Relaxed structures from a DFT study of RuCp2 adsorbed on fluorinated bixbyite Y2O3(111), with 3.1 bridging F per nm²

They can include metastable forms and reference structures, such as a clean host or a free molecule. Learned potentials proposed many of the starting structures, and made any amorphous part.

A slab (C10F12H10O66RuY48), relaxed in r2SCAN+rVV10 with the first 43 atoms held:
147
Lattice="14.9658 0 0 -7.4829 12.9608 0 0 0 30" pbc="T T F"
F 4.047 0.017 5.001
F 12.923 3.493 5
F 5.474 9.456 5.006
F 0.049 6.609 5.212
F -1.782 9.61 5.212
F 1.732 9.696 5.212
O 3.622 6.319 5.573
O -3.82 6.661 5.574
O 0.197 12.935 5.573
O 10.936 0.109 5.799
O 9.258 3.16 5.781
O 2.113 3.43 5.799
O 5.593 3.358 5.781
O 7.597 6.435 5.781
O 9.4 9.412 5.8
Y -1.974 5.538 6.064
Y 3.67 8.479 6.064
Y -1.698 11.896 6.064
Y 3.773 2.04 6.223
Y 7.346 2.067 6.154
Y 11.31 2.242 6.223
Y 9.499 5.325 6.154
Y 5.602 5.561 6.154
Y 7.366 8.671 6.223
Y 0 8.637 6.348
Y 1.764 5.469 6.401
Y -3.626 8.694 6.401
Y 1.86 11.75 6.401
Y 0.272 2.369 6.498
Y -5.563 11.536 6.499
Y 5.291 12.004 6.497
O 1.866 0.789 6.745
O 13.347 1.215 6.743
O 7.237 10.947 6.746
O 5.519 0.789 7.097
O 11.52 4.381 7.097
O -0.263 4.499 7.071
O 5.409 7.783 7.095
O 3.713 10.479 7.072
O -3.451 10.934 7.072
O -1.658 7.551 7.281
O 1.77 7.746 7.28
O -0.112 10.617 7.281
O 7.581 2.319 8.295
O 5.704 5.232 8.294
O 9.164 5.402 8.295
O 11.047 1.95 8.459
O 3.651 2.415 8.459
O 7.75 8.588 8.458
O 2.034 5.141 8.614
O -4.046 8.625 8.615
O 2.009 12.147 8.616
O 0.251 2.145 8.724
O -5.748 11.665 8.725
O 5.495 12.101 8.724
Y 2.118 0.928 9.101
Y 13.1 1.364 9.101
Y 7.231 10.659 9.101
Y 5.637 1.33 9.186
Y 10.993 4.213 9.186
Y 5.818 7.41 9.185
Y 0.005 4.326 9.311
Y 7.483 4.317 9.344
Y -3.735 10.789 9.311
Y 3.73 10.798 9.311
Y 9.152 1.231 9.443
Y 3.976 4.415 9.442
Y 9.32 7.306 9.441
Y 1.873 7.259 9.503
Y -2.129 7.705 9.501
Y 0.253 10.947 9.504
O -0.258 6.497 9.873
O 1.982 9.483 9.877
O -1.726 9.931 9.878
O 4.031 0.004 10.003
O 12.945 3.485 10.004
O 5.472 9.463 10.004
O 7.218 0.068 10.162
O 11.293 6.214 10.159
O 3.936 6.67 10.161
O 5.794 3.218 10.368
O 9.28 3.405 10.369
O 7.375 6.33 10.367
O 13.194 0.882 11.334
O 1.651 1.086 11.334
O 7.601 10.981 11.335
O 9.574 0.865 11.525
O 3.446 4.231 11.523
O 9.425 7.856 11.524
O 0.278 4.178 11.559
O -4.004 10.629 11.555
O 3.722 11.108 11.557
O 1.641 7.376 11.814
O -1.907 7.844 11.808
O 0.267 10.683 11.817
Y -0.297 6.31 12.11
Y 2.162 9.548 12.111
Y -1.876 10.053 12.12
Y -1.752 3.175 12.21
Y 5.606 9.852 12.21
Y -3.856 12.885 12.208
Y 7.482 12.957 12.261
Y 3.663 6.366 12.393
Y -3.798 6.604 12.387
Y 0.13 12.944 12.391
Y 9.371 3.073 12.517
Y 5.461 3.304 12.516
Y 7.616 6.575 12.516
Y 11.303 0.163 12.554
Y 1.976 3.082 12.553
Y 9.17 9.705 12.554
O -2.119 5.218 12.82
O 4.019 8.515 12.826
O -1.906 12.179 12.822
O 7.372 2.203 12.882
O 9.37 5.281 12.882
O 5.707 5.47 12.881
O 3.816 1.951 13.061
O 11.365 2.322 13.063
O 7.27 8.677 13.065
F -0.05 2.033 13.406
F 5.743 11.896 13.406
F -5.695 11.983 13.407
F 2.158 5.087 13.697
F -4.11 8.566 13.671
F 1.989 12.258 13.686
H 0.709 6.444 14.871
H -1.903 7.229 14.936
C 0.331 7.459 14.869
C -1.041 7.878 14.917
C 1.154 8.639 14.869
H 2.238 8.647 14.868
C -1.065 9.314 14.939
C 0.292 9.786 14.915
H 0.619 10.816 14.925
H -1.953 9.929 15.027
Ru -0.017 8.58 16.693
H 0.831 6.392 18.425
H 2.321 8.637 18.437
H -1.766 7.114 18.512
C 0.454 7.402 18.463
C -0.921 7.785 18.507
C 1.244 8.591 18.469
C -0.981 9.211 18.541
C 0.357 9.71 18.517
H 0.646 10.75 18.53
H -1.88 9.806 18.572

A slab (C10F12H10O66RuY48), relaxed in r2SCAN+rVV10 with the first 43 atoms held:
147
Lattice="14.9658 0 0 -7.4829 12.9608 0 0 0 30" pbc="T T F"
F 4.047 0.017 5.001
F 12.923 3.493 5
F 5.474 9.456 5.006
F 0.049 6.609 5.212
F -1.782 9.61 5.212
F 1.732 9.696 5.212
O 3.622 6.319 5.573
O -3.82 6.661 5.574
O 0.197 12.935 5.573
O 10.936 0.109 5.799
O 9.258 3.16 5.781
O 2.113 3.43 5.799
O 5.593 3.358 5.781
O 7.597 6.435 5.781
O 9.4 9.412 5.8
Y -1.974 5.538 6.064
Y 3.67 8.479 6.064
Y -1.698 11.896 6.064
Y 3.773 2.04 6.223
Y 7.346 2.067 6.154
Y 11.31 2.242 6.223
Y 9.499 5.325 6.154
Y 5.602 5.561 6.154
Y 7.366 8.671 6.223
Y 0 8.637 6.348
Y 1.764 5.469 6.401
Y -3.626 8.694 6.401
Y 1.86 11.75 6.401
Y 0.272 2.369 6.498
Y -5.563 11.536 6.499
Y 5.291 12.004 6.497
O 1.866 0.789 6.745
O 13.347 1.215 6.743
O 7.237 10.947 6.746
O 5.519 0.789 7.097
O 11.52 4.381 7.097
O -0.263 4.499 7.071
O 5.409 7.783 7.095
O 3.713 10.479 7.072
O -3.451 10.934 7.072
O -1.658 7.551 7.281
O 1.77 7.746 7.28
O -0.112 10.617 7.281
O 7.581 2.319 8.295
O 5.704 5.231 8.294
O 9.164 5.402 8.295
O 11.046 1.95 8.459
O 3.651 2.414 8.459
O 7.751 8.588 8.458
O 2.034 5.14 8.614
O -4.045 8.624 8.616
O 2.01 12.148 8.616
O 0.252 2.144 8.724
O -5.747 11.665 8.725
O 5.496 12.101 8.724
Y 2.118 0.928 9.101
Y 13.1 1.364 9.099
Y 7.231 10.658 9.102
Y 5.637 1.329 9.186
Y 10.993 4.211 9.186
Y 5.818 7.41 9.185
Y 0.004 4.326 9.31
Y 7.483 4.317 9.344
Y -3.735 10.788 9.311
Y 3.73 10.798 9.312
Y 9.152 1.231 9.443
Y 3.976 4.414 9.441
Y 9.321 7.306 9.442
Y 1.872 7.26 9.501
Y -2.127 7.702 9.503
Y 0.256 10.949 9.504
O -0.258 6.495 9.876
O 1.982 9.484 9.874
O -1.724 9.931 9.878
O 4.032 0.003 10.005
O 12.944 3.484 10.002
O 5.472 9.463 10.005
O 7.218 0.069 10.163
O 11.295 6.212 10.16
O 3.936 6.669 10.159
O 5.794 3.218 10.368
O 9.279 3.404 10.369
O 7.375 6.33 10.368
O 13.196 0.881 11.333
O 1.652 1.087 11.335
O 7.602 10.98 11.335
O 9.575 0.864 11.525
O 3.447 4.229 11.524
O 9.427 7.854 11.525
O 0.278 4.174 11.555
O -4.002 10.626 11.556
O 3.722 11.107 11.559
O 1.641 7.38 11.807
O -1.905 7.844 11.814
O 0.27 10.687 11.816
Y -0.289 6.305 12.118
Y 2.164 9.543 12.11
Y -1.872 10.053 12.112
Y -1.751 3.174 12.207
Y 5.606 9.851 12.211
Y -3.855 12.885 12.21
Y 7.483 12.957 12.261
Y 3.66 6.364 12.387
Y -3.795 6.597 12.389
Y 0.134 12.944 12.395
Y 9.371 3.072 12.517
Y 5.461 3.303 12.516
Y 7.616 6.574 12.517
Y 11.306 0.165 12.553
Y 1.974 3.084 12.554
Y 9.17 9.703 12.554
O -2.115 5.216 12.82
O 4.021 8.511 12.822
O -1.905 12.178 12.827
O 7.372 2.202 12.882
O 9.369 5.278 12.882
O 5.706 5.469 12.882
O 3.814 1.952 13.064
O 11.366 2.323 13.061
O 7.27 8.676 13.064
F -0.05 2.033 13.407
F 5.744 11.896 13.406
F -5.694 11.982 13.407
F 2.123 5.109 13.674
F -4.12 8.554 13.68
F 1.996 12.277 13.697
C -0.006 7.345 14.925
H 2.203 7.764 14.918
H -2.177 7.959 14.926
C 1.191 8.139 14.906
C -1.134 8.235 14.914
C 0.806 9.521 14.875
C -0.631 9.579 14.88
H 1.46 10.386 14.876
H -1.219 10.49 14.896
H -0.043 6.266 15.001
Ru 0.054 8.601 16.692
H -0.009 6.342 18.533
C 0.026 7.42 18.52
H 2.222 7.854 18.496
H -2.139 7.995 18.52
C 1.207 8.221 18.499
C -1.103 8.296 18.511
C -0.618 9.639 18.485
C 0.809 9.593 18.477
H 1.471 10.445 18.454
H -1.223 10.531 18.468

A slab (C10F12H10O66RuY48), relaxed in r2SCAN+rVV10 with the first 43 atoms held:
147
Lattice="14.9658 0 0 -7.4829 12.9608 0 0 0 30" pbc="T T F"
F 4.047 0.017 5.001
F 12.923 3.493 5
F 5.474 9.456 5.006
F 0.049 6.609 5.212
F -1.782 9.61 5.212
F 1.732 9.696 5.212
O 3.622 6.319 5.573
O -3.82 6.661 5.574
O 0.197 12.935 5.573
O 10.936 0.109 5.799
O 9.258 3.16 5.781
O 2.113 3.43 5.799
O 5.593 3.358 5.781
O 7.597 6.435 5.781
O 9.4 9.412 5.8
Y -1.974 5.538 6.064
Y 3.67 8.479 6.064
Y -1.698 11.896 6.064
Y 3.773 2.04 6.223
Y 7.346 2.067 6.154
Y 11.31 2.242 6.223
Y 9.499 5.325 6.154
Y 5.602 5.561 6.154
Y 7.366 8.671 6.223
Y 0 8.637 6.348
Y 1.764 5.469 6.401
Y -3.626 8.694 6.401
Y 1.86 11.75 6.401
Y 0.272 2.369 6.498
Y -5.563 11.536 6.499
Y 5.291 12.004 6.497
O 1.866 0.789 6.745
O 13.347 1.215 6.743
O 7.237 10.947 6.746
O 5.519 0.789 7.097
O 11.52 4.381 7.097
O -0.263 4.499 7.071
O 5.409 7.783 7.095
O 3.713 10.479 7.072
O -3.451 10.934 7.072
O -1.658 7.551 7.281
O 1.77 7.746 7.28
O -0.112 10.617 7.281
O 7.581 2.319 8.295
O 5.703 5.232 8.294
O 9.163 5.402 8.294
O 11.047 1.95 8.459
O 3.651 2.415 8.459
O 7.75 8.588 8.458
O 2.034 5.141 8.615
O -4.046 8.625 8.614
O 2.009 12.147 8.616
O 0.251 2.145 8.724
O -5.748 11.666 8.725
O 5.495 12.101 8.724
Y 2.118 0.928 9.101
Y 13.1 1.365 9.101
Y 7.231 10.659 9.101
Y 5.637 1.33 9.186
Y 10.993 4.212 9.186
Y 5.818 7.41 9.185
Y 0.005 4.326 9.311
Y 7.483 4.317 9.344
Y -3.735 10.789 9.312
Y 3.729 10.798 9.311
Y 9.152 1.231 9.443
Y 3.976 4.415 9.442
Y 9.32 7.306 9.441
Y 1.874 7.26 9.503
Y -2.13 7.705 9.501
Y 0.253 10.947 9.504
O -0.258 6.497 9.873
O 1.982 9.484 9.878
O -1.726 9.932 9.878
O 4.031 0.004 10.003
O 12.945 3.486 10.004
O 5.472 9.464 10.004
O 7.218 0.068 10.161
O 11.293 6.214 10.159
O 3.936 6.671 10.162
O 5.794 3.218 10.368
O 9.279 3.405 10.368
O 7.374 6.33 10.367
O 13.194 0.882 11.334
O 1.651 1.087 11.334
O 7.601 10.982 11.335
O 9.574 0.865 11.525
O 3.446 4.231 11.524
O 9.425 7.856 11.524
O 0.278 4.179 11.559
O -4.005 10.629 11.555
O 3.723 11.108 11.557
O 1.64 7.377 11.815
O -1.909 7.844 11.806
O 0.266 10.682 11.817
Y -0.298 6.311 12.108
Y 2.162 9.549 12.113
Y -1.877 10.053 12.12
Y -1.752 3.176 12.21
Y 5.606 9.852 12.21
Y -3.856 12.885 12.208
Y 7.482 12.958 12.261
Y 3.663 6.367 12.394
Y -3.799 6.604 12.387
Y 0.13 12.944 12.39
Y 9.37 3.073 12.517
Y 5.461 3.304 12.517
Y 7.616 6.575 12.516
Y 11.303 0.164 12.555
Y 1.976 3.082 12.553
Y 9.17 9.705 12.554
O -2.119 5.219 12.822
O 4.019 8.515 12.826
O -1.906 12.18 12.82
O 7.372 2.202 12.882
O 9.369 5.281 12.882
O 5.707 5.47 12.881
O 3.815 1.951 13.061
O 11.364 2.323 13.063
O 7.269 8.678 13.064
F -0.05 2.034 13.406
F 5.743 11.896 13.407
F -5.695 11.983 13.408
F 2.157 5.088 13.697
F -4.111 8.566 13.672
F 1.99 12.254 13.684
H 0.823 6.523 14.843
H -1.825 7.171 14.886
C 0.394 7.518 14.857
C -0.999 7.865 14.889
C 1.154 8.739 14.889
H 2.236 8.803 14.912
C -1.098 9.298 14.935
C 0.233 9.839 14.941
H -2.018 9.863 15.018
H 0.508 10.882 14.972
Ru -0.043 8.586 16.693
H 0.772 6.366 18.4
C 0.396 7.376 18.45
H -1.825 7.09 18.452
C -0.98 7.759 18.476
C 1.186 8.565 18.491
H 2.264 8.61 18.48
C -1.039 9.184 18.534
C 0.299 9.683 18.544
H -1.938 9.78 18.559
H 0.588 10.722 18.581

A slab (C10F12H10O66RuY48), relaxed in r2SCAN+rVV10 with the first 43 atoms held:
147
Lattice="14.9658 0 0 -7.4829 12.9608 0 0 0 30" pbc="T T F"
F 4.047 0.017 5.001
F 12.923 3.493 5
F 5.474 9.456 5.006
F 0.049 6.609 5.212
F -1.782 9.61 5.212
F 1.732 9.696 5.212
O 3.622 6.319 5.573
O -3.82 6.661 5.574
O 0.197 12.935 5.573
O 10.936 0.109 5.799
O 9.258 3.16 5.781
O 2.113 3.43 5.799
O 5.593 3.358 5.781
O 7.597 6.435 5.781
O 9.4 9.412 5.8
Y -1.974 5.538 6.064
Y 3.67 8.479 6.064
Y -1.698 11.896 6.064
Y 3.773 2.04 6.223
Y 7.346 2.067 6.154
Y 11.31 2.242 6.223
Y 9.499 5.325 6.154
Y 5.602 5.561 6.154
Y 7.366 8.671 6.223
Y 0 8.637 6.348
Y 1.764 5.469 6.401
Y -3.626 8.694 6.401
Y 1.86 11.75 6.401
Y 0.272 2.369 6.498
Y -5.563 11.536 6.499
Y 5.291 12.004 6.497
O 1.866 0.789 6.745
O 13.347 1.215 6.743
O 7.237 10.947 6.746
O 5.519 0.789 7.097
O 11.52 4.381 7.097
O -0.263 4.499 7.071
O 5.409 7.783 7.095
O 3.713 10.479 7.072
O -3.451 10.934 7.072
O -1.658 7.551 7.281
O 1.77 7.746 7.28
O -0.112 10.617 7.281
O 7.58 2.32 8.294
O 5.707 5.233 8.293
O 9.165 5.407 8.296
O 11.046 1.95 8.457
O 3.653 2.414 8.456
O 7.752 8.588 8.458
O 2.035 5.14 8.612
O -4.045 8.626 8.615
O 2.008 12.14 8.62
O 0.253 2.143 8.722
O -5.747 11.668 8.721
O 5.493 12.102 8.724
Y 2.12 0.93 9.099
Y 13.1 1.365 9.097
Y 7.233 10.66 9.096
Y 5.641 1.328 9.186
Y 10.994 4.214 9.187
Y 5.818 7.411 9.185
Y 0.009 4.322 9.306
Y 7.485 4.319 9.344
Y -3.734 10.795 9.303
Y 3.728 10.799 9.316
Y 9.15 1.228 9.436
Y 3.979 4.412 9.436
Y 9.322 7.308 9.449
Y 1.876 7.259 9.506
Y -2.13 7.703 9.499
Y 0.256 10.938 9.521
O -0.256 6.493 9.869
O 1.99 9.479 9.895
O -1.731 9.933 9.888
O 4.033 0.008 10
O 12.948 3.485 9.997
O 5.476 9.47 9.996
O 7.217 0.058 10.165
O 11.293 6.216 10.163
O 3.935 6.663 10.153
O 5.797 3.218 10.365
O 9.279 3.407 10.366
O 7.375 6.334 10.371
O 13.199 0.884 11.33
O 1.654 1.085 11.332
O 7.607 10.981 11.331
O 9.578 0.866 11.508
O 3.45 4.222 11.516
O 9.429 7.855 11.537
O -4.017 10.645 11.535
O 0.283 4.171 11.553
O 3.723 11.105 11.582
O 1.643 7.363 11.832
O -1.903 7.837 11.798
O 0.269 10.663 11.85
Y -0.306 6.289 12.097
Y 2.196 9.533 12.137
Y -1.922 10.046 12.12
Y -1.748 3.17 12.202
Y 5.63 9.857 12.197
Y -3.855 12.89 12.205
Y -7.482 12.959 12.26
Y 3.67 6.351 12.386
Y -3.787 6.608 12.398
Y 0.133 12.937 12.403
Y 11.303 0.183 12.55
Y 9.368 3.076 12.514
Y 5.465 3.3 12.515
Y 7.618 6.578 12.52
Y 1.98 3.076 12.551
Y 9.178 9.713 12.555
O -2.121 5.211 12.796
O 4.068 8.486 12.768
O -1.912 12.166 12.829
O 7.372 2.199 12.876
O 9.37 5.284 12.885
O 5.713 5.463 12.887
O 3.819 1.949 13.061
O 11.365 2.334 13.053
O 7.283 8.684 13.076
H 0.137 8.735 13.249
F -0.047 2.03 13.403
F 5.747 11.9 13.403
F -5.692 11.987 13.404
F -4.022 8.643 13.609
F 2.173 5.068 13.698
F 1.981 12.4 13.719
C -0.006 8.558 14.305
H 3.452 10.551 14.451
H 0.913 6.514 14.65
C 0.339 7.359 15.017
H -1.068 10.433 14.973
C -0.691 9.443 15.201
C 3.159 10.178 15.419
H 4.093 8.156 15.464
Ru 1.334 9.073 15.924
C 3.52 8.914 15.975
H 2.007 11.895 16.251
C -0.134 7.515 16.354
C 2.419 10.91 16.394
C -0.764 8.79 16.467
H -0.02 6.792 17.147
C 3.003 8.864 17.303
H -1.212 9.197 17.359
C 2.325 10.096 17.563
H 3.102 8.038 17.99
H 1.822 10.361 18.48
